Relaxed structures from a DFT study of Pb on Se's site in free-standing monolayer 2H-WSe2

They can include metastable forms and reference structures, such as a clean host or a free molecule. Learned potentials proposed many of the starting structures, and made any amorphous part.

A slab (PbSe161W81, charge -1, net moment 1 μB), relaxed in r2SCAN+rVV10:
243
Lattice="29.6926 0 0 -14.8463 25.7145 0 0 0 19" pbc="T T F"
Se -0.003 1.889 7.511
Se 3.274 1.903 7.538
Se 6.585 1.904 7.55
Se 23.107 1.905 7.55
Se 26.417 1.906 7.539
Se -1.65 4.782 7.509
Se 1.645 4.775 7.513
Se 4.941 4.757 7.545
Se 24.748 4.76 7.542
Se -3.301 7.629 7.534
Se 0 7.639 7.524
Se 3.299 7.625 7.537
Se 23.096 7.618 7.548
Se -4.95 10.481 7.544
Se -1.65 10.49 7.536
Se 1.651 10.489 7.537
Se 4.949 10.479 7.547
Se -6.598 13.335 7.548
Se -3.299 13.342 7.544
Se 0.001 13.345 7.543
Se 3.3 13.341 7.546
Se -8.245 16.189 7.548
Se -4.947 16.195 7.548
Se -1.648 16.199 7.548
Se 1.651 16.198 7.55
Se 11.544 16.185 7.55
Se 14.846 16.184 7.548
Se 18.148 16.185 7.547
Se -9.893 19.043 7.543
Se -6.595 19.049 7.548
Se 9.895 19.045 7.547
Se 13.194 19.04 7.541
Se 16.499 19.039 7.539
Se -11.54 21.895 7.533
Se -8.243 21.903 7.544
Se 8.247 21.906 7.548
Se 11.543 21.898 7.536
Se 14.847 21.891 7.528
Se -13.187 24.743 7.513
Se 13.193 24.749 7.519
Se -9.9 24.761 7.539
Se 9.905 24.765 7.543
Se 9.891 1.905 7.561
Se 13.195 1.905 7.565
Se 16.498 1.905 7.565
Se 19.802 1.905 7.561
Se 8.241 4.758 7.558
Se 11.543 4.759 7.564
Se 14.845 4.759 7.565
Se 18.148 4.759 7.563
Se 21.449 4.758 7.556
Se 6.594 7.616 7.552
Se 9.894 7.614 7.56
Se 13.195 7.614 7.563
Se 16.496 7.614 7.563
Se 19.796 7.615 7.558
Se 8.246 10.473 7.555
Se 11.545 10.47 7.559
Se 14.845 10.47 7.56
Se 18.145 10.471 7.557
Se 21.445 10.474 7.552
Se 6.598 13.334 7.552
Se 9.896 13.329 7.554
Se 13.195 13.327 7.555
Se 16.496 13.327 7.554
Se 19.796 13.329 7.551
Se 4.949 16.195 7.551
Se 8.246 16.189 7.551
Se 6.597 19.05 7.552
Se -3.297 19.053 7.552
Se 0.001 19.054 7.554
Se 3.3 19.053 7.554
Se -4.946 21.908 7.553
Se -1.648 21.91 7.557
Se 1.651 21.91 7.558
Se 4.949 21.908 7.556
Se -6.6 24.763 7.552
Se -3.3 24.765 7.56
Se 0.001 24.765 7.562
Se 3.302 24.765 7.561
Se 6.602 24.764 7.555
W 9.893 -0.001 9.222
W 13.195 -0.001 9.227
W 16.498 0 9.228
W 19.801 -0.001 9.223
W 23.105 0 9.214
W -1.584 2.896 9.169
W 1.579 2.879 9.17
W 4.927 2.854 9.205
W 8.234 2.852 9.221
W 11.541 2.855 9.228
W 14.846 2.855 9.23
W 18.151 2.855 9.228
W 21.458 2.854 9.221
W 24.763 2.858 9.203
W -3.29 5.722 9.193
W -0.005 5.731 9.183
W 3.285 5.717 9.197
W 6.586 5.711 9.215
W 9.89 5.71 9.225
W 13.194 5.71 9.229
W 16.497 5.711 9.228
W 19.801 5.711 9.223
W 23.104 5.714 9.213
W -4.945 8.576 9.207
W -1.649 8.585 9.195
W 1.647 8.583 9.197
W 4.942 8.573 9.21
W 8.241 8.568 9.22
W 11.543 8.567 9.225
W 14.845 8.567 9.226
W 18.148 8.568 9.224
W 21.449 8.57 9.217
W -6.596 11.431 9.212
W -3.298 11.436 9.206
W 0 11.438 9.203
W 3.298 11.435 9.208
W 6.595 11.429 9.216
W 9.894 11.426 9.221
W 13.195 11.425 9.222
W 16.496 11.425 9.221
W 19.797 11.426 9.218
W -8.246 14.286 9.214
W -4.948 14.29 9.211
W -1.649 14.292 9.21
W 1.65 14.292 9.211
W 4.948 14.289 9.214
W 8.246 14.285 9.217
W 11.545 14.283 9.217
W 14.846 14.282 9.216
W 18.147 14.283 9.215
W -9.895 17.141 9.211
W -6.597 17.144 9.213
W -3.298 17.147 9.214
W 0.001 17.148 9.215
W 3.3 17.147 9.216
W 6.598 17.145 9.216
W 9.896 17.142 9.214
W 13.196 17.139 9.21
W 16.497 17.139 9.209
W -11.544 19.995 9.204
W -8.246 19.999 9.21
W -4.948 20.001 9.216
W -1.649 20.003 9.219
W 1.651 20.003 9.22
W 4.95 20.002 9.219
W 8.249 20.001 9.214
W 11.547 19.998 9.206
W 14.847 19.992 9.2
W 13.199 22.849 9.188
W 16.498 22.846 9.186
W -9.897 22.854 9.202
W -6.599 22.856 9.215
W -3.3 22.858 9.222
W 0.001 22.859 9.224
W 3.301 22.859 9.223
W 6.602 22.858 9.217
W 9.9 22.857 9.206
W -14.834 25.701 9.168
W -11.567 25.694 9.195
W -8.256 25.712 9.212
W 11.57 25.703 9.198
Se 3.227 1.902 10.846
Se 26.464 1.912 10.846
Se 6.569 1.901 10.877
Se 9.884 1.902 10.887
Se 13.192 1.903 10.892
Se 16.5 1.904 10.892
Se 19.809 1.904 10.888
Se 23.123 1.904 10.878
Se -1.622 4.766 10.862
Se 1.612 4.757 10.859
Se 4.923 4.756 10.869
Se 8.231 4.758 10.884
Se 11.539 4.759 10.891
Se 14.846 4.76 10.893
Se 18.153 4.76 10.891
Se 21.46 4.76 10.883
Se 24.766 4.761 10.867
Se -3.289 7.621 10.863
Se -0.002 7.627 10.856
Se 3.285 7.617 10.866
Se 6.585 7.616 10.879
Se 9.888 7.616 10.888
Se 13.193 7.617 10.891
Se 16.498 7.617 10.89
Se 19.803 7.618 10.885
Se 23.106 7.619 10.877
Se -4.943 10.479 10.873
Se -1.648 10.481 10.867
Se 1.646 10.481 10.868
Se 4.941 10.476 10.876
Se 8.241 10.475 10.883
Se 11.543 10.475 10.887
Se 14.846 10.475 10.887
Se 18.149 10.475 10.885
Se 21.45 10.476 10.88
Se -6.595 13.335 10.877
Se -3.297 13.337 10.874
Se 0 13.337 10.873
Se 3.297 13.336 10.876
Se 6.595 13.334 10.88
Se 9.895 13.333 10.883
Se 13.196 13.333 10.883
Se 16.497 13.333 10.882
Se 19.798 13.333 10.88
Se -8.247 16.191 10.877
Se -4.948 16.192 10.878
Se -1.649 16.193 10.878
Se 1.649 16.193 10.879
Se 4.949 16.193 10.881
Se 8.248 16.192 10.88
Se 11.547 16.191 10.878
Se 14.847 16.191 10.876
Se 18.146 16.191 10.876
Se -9.898 19.048 10.873
Se -6.6 19.049 10.877
Se -3.3 19.049 10.881
Se 0 19.049 10.883
Se 3.301 19.05 10.883
Se 6.602 19.05 10.881
Se 9.901 19.05 10.876
Se 13.199 19.048 10.87
Se 16.496 19.047 10.869
Se -11.551 21.906 10.863
Se -8.254 21.905 10.874
Se -4.953 21.905 10.882
Se -1.651 21.905 10.887
Se 1.652 21.906 10.887
Se 4.954 21.906 10.884
Se 8.257 21.907 10.877
Se 11.556 21.909 10.866
Se 14.848 21.902 10.855
Se -13.213 24.76 10.86
Se -9.914 24.76 10.866
Se -6.61 24.76 10.88
Se -3.305 24.761 10.888
Se 0 24.762 10.891
Se 3.306 24.762 10.889
Se 6.611 24.763 10.882
Se 9.918 24.765 10.868
Se 13.224 24.767 10.857
Pb -0.007 1.867 11.491

A slab (PbSe71W36, charge -2), relaxed in rev-vdW-DF2:
108
Lattice="19.8263 0 0 -9.9132 17.1701 0 0 0 19" pbc="T T F"
Se 3.305 1.9 7.534
Se 6.609 1.903 7.53
Se 9.913 1.906 7.532
Se 13.218 1.902 7.529
Se 16.523 1.899 7.533
Se -1.644 4.775 7.532
Se 1.644 4.774 7.535
Se 4.953 4.768 7.531
Se 8.259 4.767 7.534
Se 11.567 4.766 7.534
Se 14.874 4.767 7.53
Se -3.299 7.634 7.528
Se 0.001 7.635 7.526
Se 3.3 7.634 7.529
Se 6.606 7.631 7.534
Se 9.913 7.631 7.535
Se 13.221 7.631 7.533
Se -4.955 10.494 7.531
Se -1.651 10.496 7.528
Se 1.651 10.496 7.528
Se 4.955 10.494 7.531
Se 8.26 10.496 7.533
Se 11.567 10.496 7.534
Se -6.604 13.357 7.529
Se -3.301 13.355 7.529
Se 0 13.355 7.528
Se 3.301 13.354 7.528
Se 6.604 13.357 7.529
Se 9.914 13.36 7.53
Se -8.254 16.223 7.536
Se -4.955 16.215 7.527
Se -1.651 16.214 7.529
Se 1.65 16.213 7.528
Se 4.954 16.215 7.527
Se 8.253 16.22 7.533
Se 0.001 1.908 7.563
W 19.823 0.002 9.213
W -1.649 2.863 9.213
W 1.652 2.86 9.214
W 4.96 2.856 9.206
W 8.261 2.856 9.212
W 11.566 2.856 9.211
W 14.866 2.855 9.204
W -3.3 5.729 9.204
W -0.001 5.741 9.215
W 3.301 5.73 9.205
W 6.605 5.722 9.211
W 9.913 5.721 9.213
W 13.221 5.721 9.21
W -4.951 8.587 9.211
W -1.648 8.593 9.209
W 1.649 8.593 9.209
W 4.952 8.588 9.212
W 8.26 8.586 9.213
W 11.568 8.586 9.212
W -6.604 11.45 9.211
W -3.301 11.449 9.21
W 3.301 11.449 9.21
W 6.604 11.449 9.211
W 0 11.45 9.21
W 9.913 11.451 9.21
W -8.253 14.309 9.205
W -4.948 14.308 9.21
W -1.649 14.307 9.21
W 1.649 14.306 9.21
W 4.948 14.307 9.209
W 8.254 14.309 9.205
W -6.593 17.164 9.217
W -3.3 17.163 9.21
W -0.001 17.166 9.21
W 3.299 17.163 9.209
W 6.595 17.161 9.215
Se 3.29 1.904 10.896
Se 6.604 1.902 10.891
Se 9.913 1.904 10.891
Se 13.223 1.902 10.89
Se 16.539 1.904 10.893
Se -1.64 4.759 10.895
Se 1.64 4.759 10.894
Se 4.947 4.765 10.884
Se 8.258 4.767 10.89
Se 11.569 4.766 10.889
Se 14.88 4.763 10.883
Se -3.297 7.63 10.889
Se 0 7.64 10.894
Se 3.297 7.63 10.89
Se 6.605 7.631 10.89
Se 9.914 7.631 10.891
Se 13.222 7.63 10.889
Se -4.953 10.494 10.891
Se -1.651 10.496 10.891
Se 1.651 10.496 10.891
Se 4.953 10.495 10.891
Se 8.26 10.498 10.89
Se 11.567 10.497 10.889
Se -6.606 13.361 10.89
Se -3.301 13.354 10.891
Se 0 13.354 10.892
Se 3.301 13.354 10.891
Se 6.606 13.361 10.89
Se 9.914 13.367 10.884
Se -8.265 16.233 10.893
Se -4.95 16.212 10.895
Se -1.651 16.214 10.892
Se 1.65 16.213 10.891
Se 4.949 16.212 10.893
Se 8.264 16.231 10.895
Pb 0.001 1.908 11.474

A slab (PbSe161W81, charge -2), relaxed in r2SCAN+rVV10:
243
Lattice="29.6926 0 0 -14.8463 25.7145 0 0 0 19" pbc="T T F"
Se 0.001 1.905 7.583
Se 3.305 1.895 7.553
Se 6.602 1.899 7.559
Se 9.899 1.901 7.567
Se 13.197 1.902 7.57
Se 16.495 1.902 7.57
Se 19.793 1.902 7.566
Se 23.091 1.898 7.557
Se 26.389 1.894 7.552
Se -1.643 4.772 7.552
Se 1.643 4.771 7.554
Se 4.946 4.761 7.558
Se 8.246 4.758 7.565
Se 11.546 4.76 7.57
Se 14.846 4.76 7.571
Se 18.146 4.76 7.57
Se 21.446 4.758 7.565
Se 24.746 4.76 7.557
Se -3.295 7.625 7.557
Se 0.001 7.626 7.555
Se 3.296 7.625 7.558
Se 6.595 7.62 7.565
Se 9.895 7.618 7.57
Se 13.196 7.618 7.572
Se 16.497 7.618 7.572
Se 19.797 7.618 7.57
Se 23.098 7.619 7.565
Se -4.947 10.479 7.566
Se -1.648 10.485 7.562
Se 1.649 10.485 7.562
Se 4.946 10.48 7.566
Se 8.246 10.477 7.57
Se 11.546 10.476 7.572
Se 14.846 10.476 7.573
Se 18.147 10.476 7.572
Se 21.447 10.477 7.57
Se -6.597 13.335 7.57
Se -3.298 13.338 7.568
Se 0 13.34 7.567
Se 3.298 13.338 7.568
Se 6.597 13.335 7.57
Se 9.896 13.334 7.571
Se 13.196 13.335 7.572
Se 16.497 13.335 7.572
Se 19.797 13.334 7.571
Se -8.245 16.191 7.57
Se -4.947 16.192 7.569
Se -1.649 16.193 7.569
Se 1.649 16.193 7.569
Se 4.947 16.192 7.569
Se 8.245 16.191 7.57
Se 11.545 16.192 7.57
Se 14.846 16.193 7.57
Se 18.147 16.192 7.57
Se -9.893 19.048 7.566
Se -6.594 19.046 7.568
Se -3.296 19.047 7.569
Se 0 19.048 7.569
Se 3.296 19.047 7.569
Se 6.594 19.046 7.568
Se 9.894 19.048 7.566
Se 13.195 19.051 7.565
Se 16.498 19.051 7.565
Se -11.54 21.905 7.558
Se -8.24 21.902 7.563
Se -4.943 21.902 7.566
Se -1.648 21.903 7.569
Se 1.648 21.903 7.569
Se 4.943 21.902 7.567
Se 8.24 21.902 7.562
Se 11.54 21.905 7.558
Se 14.847 21.909 7.557
Se -13.186 24.765 7.555
Se -9.892 24.759 7.556
Se -6.592 24.757 7.563
Se -3.296 24.759 7.568
Se 0 24.76 7.569
Se 3.296 24.759 7.568
Se 6.591 24.757 7.563
Se 9.892 24.758 7.556
Se 13.184 24.762 7.552
W 24.74 2.85 9.214
W -1.651 2.861 9.211
W 1.654 2.857 9.212
W 4.952 2.851 9.216
W 8.248 2.851 9.228
W 11.547 2.853 9.233
W 14.846 2.854 9.235
W 18.145 2.853 9.233
W 21.445 2.851 9.228
W -3.295 5.72 9.214
W -0.001 5.729 9.222
W 3.295 5.721 9.215
W 6.595 5.713 9.225
W 9.895 5.711 9.232
W 13.196 5.712 9.235
W 16.497 5.712 9.235
W 19.797 5.712 9.232
W 23.097 5.712 9.224
W -4.944 8.574 9.227
W -1.646 8.582 9.223
W 1.647 8.582 9.223
W 4.944 8.575 9.228
W 8.244 8.571 9.232
W 11.545 8.57 9.235
W 14.846 8.57 9.237
W 18.148 8.57 9.235
W 21.448 8.571 9.232
W -6.595 11.431 9.233
W -3.298 11.434 9.23
W 0 11.437 9.229
W 3.297 11.435 9.23
W 6.595 11.431 9.233
W 9.895 11.429 9.235
W 13.196 11.429 9.237
W 16.497 11.429 9.237
W 19.798 11.429 9.235
W -8.245 14.287 9.235
W -4.947 14.289 9.234
W -1.649 14.29 9.233
W 1.649 14.29 9.233
W 4.947 14.289 9.234
W 8.245 14.287 9.235
W 11.545 14.288 9.235
W 14.846 14.288 9.235
W 18.147 14.288 9.235
W -9.894 17.145 9.233
W -6.595 17.144 9.234
W -3.297 17.144 9.234
W 0 17.145 9.234
W 3.297 17.144 9.234
W 6.595 17.144 9.234
W 9.894 17.145 9.233
W 13.195 17.146 9.232
W 16.498 17.147 9.232
W -11.542 20.003 9.227
W -8.241 19.999 9.23
W -4.945 19.999 9.233
W -1.648 19.999 9.234
W 1.648 19.999 9.234
W 4.945 19.999 9.233
W 8.243 19.999 9.23
W 11.542 20.003 9.228
W 14.846 20.004 9.224
W -13.189 22.858 9.214
W -9.888 22.855 9.224
W -6.591 22.853 9.229
W -3.296 22.855 9.233
W 0 22.855 9.234
W 3.296 22.855 9.233
W 6.591 22.853 9.229
W 9.887 22.854 9.223
W 13.189 22.858 9.215
W -11.534 25.71 9.223
W -8.241 25.707 9.224
W -4.945 25.709 9.23
W -1.648 25.711 9.234
W 1.648 25.711 9.234
W 4.945 25.711 9.23
W 8.24 25.707 9.223
W 11.537 25.707 9.221
W 14.843 25.712 9.212
Se 3.28 1.903 10.886
Se 6.59 1.899 10.889
Se 9.894 1.9 10.895
Se 13.196 1.902 10.898
Se 16.497 1.902 10.898
Se 19.799 1.901 10.895
Se 23.102 1.899 10.887
Se 26.415 1.903 10.883
Se -1.637 4.746 10.885
Se 1.636 4.746 10.884
Se 4.937 4.756 10.88
Se 8.24 4.757 10.892
Se 11.543 4.759 10.897
Se 14.846 4.759 10.899
Se 18.149 4.759 10.897
Se 21.453 4.757 10.891
Se 24.756 4.754 10.878
Se -3.29 7.615 10.887
Se 0 7.624 10.888
Se 3.29 7.616 10.888
Se 6.59 7.615 10.892
Se 9.892 7.616 10.897
Se 13.195 7.617 10.899
Se 16.498 7.617 10.899
Se 19.801 7.616 10.897
Se 23.103 7.615 10.891
Se -4.944 10.475 10.895
Se -1.647 10.479 10.893
Se 1.648 10.479 10.893
Se 4.943 10.476 10.895
Se 8.243 10.475 10.897
Se 11.544 10.476 10.899
Se 14.846 10.476 10.9
Se 18.148 10.476 10.899
Se 21.45 10.475 10.897
Se -6.595 13.334 10.898
Se -3.297 13.335 10.897
Se 0 13.336 10.897
Se 3.297 13.335 10.897
Se 6.595 13.334 10.898
Se 9.895 13.335 10.899
Se 13.196 13.336 10.899
Se 16.497 13.336 10.899
Se 19.797 13.335 10.899
Se -8.246 16.193 10.898
Se -4.947 16.192 10.899
Se -1.649 16.192 10.899
Se 1.649 16.192 10.899
Se 4.947 16.192 10.899
Se 8.246 16.193 10.898
Se 11.546 16.196 10.897
Se 14.846 16.197 10.897
Se 18.147 16.196 10.897
Se -6.596 19.049 10.897
Se -3.298 19.048 10.899
Se 0 19.048 10.9
Se 3.298 19.048 10.899
Se 6.596 19.049 10.897
Se -9.895 19.053 10.894
Se 9.896 19.053 10.895
Se 13.197 19.057 10.892
Se 16.496 19.057 10.891
Se -11.546 21.915 10.888
Se -8.245 21.905 10.893
Se -4.946 21.904 10.897
Se -1.649 21.904 10.899
Se 1.649 21.904 10.899
Se 4.946 21.904 10.897
Se 8.245 21.906 10.893
Se 11.546 21.915 10.887
Se 14.847 21.919 10.879
Se -13.205 24.782 10.883
Se -9.894 24.76 10.889
Se -6.597 24.759 10.894
Se -3.299 24.76 10.897
Se 0 24.76 10.899
Se 3.299 24.76 10.897
Se 6.597 24.759 10.893
Se 9.894 24.76 10.887
Se 13.204 24.78 10.886
Pb 0.001 1.905 11.448
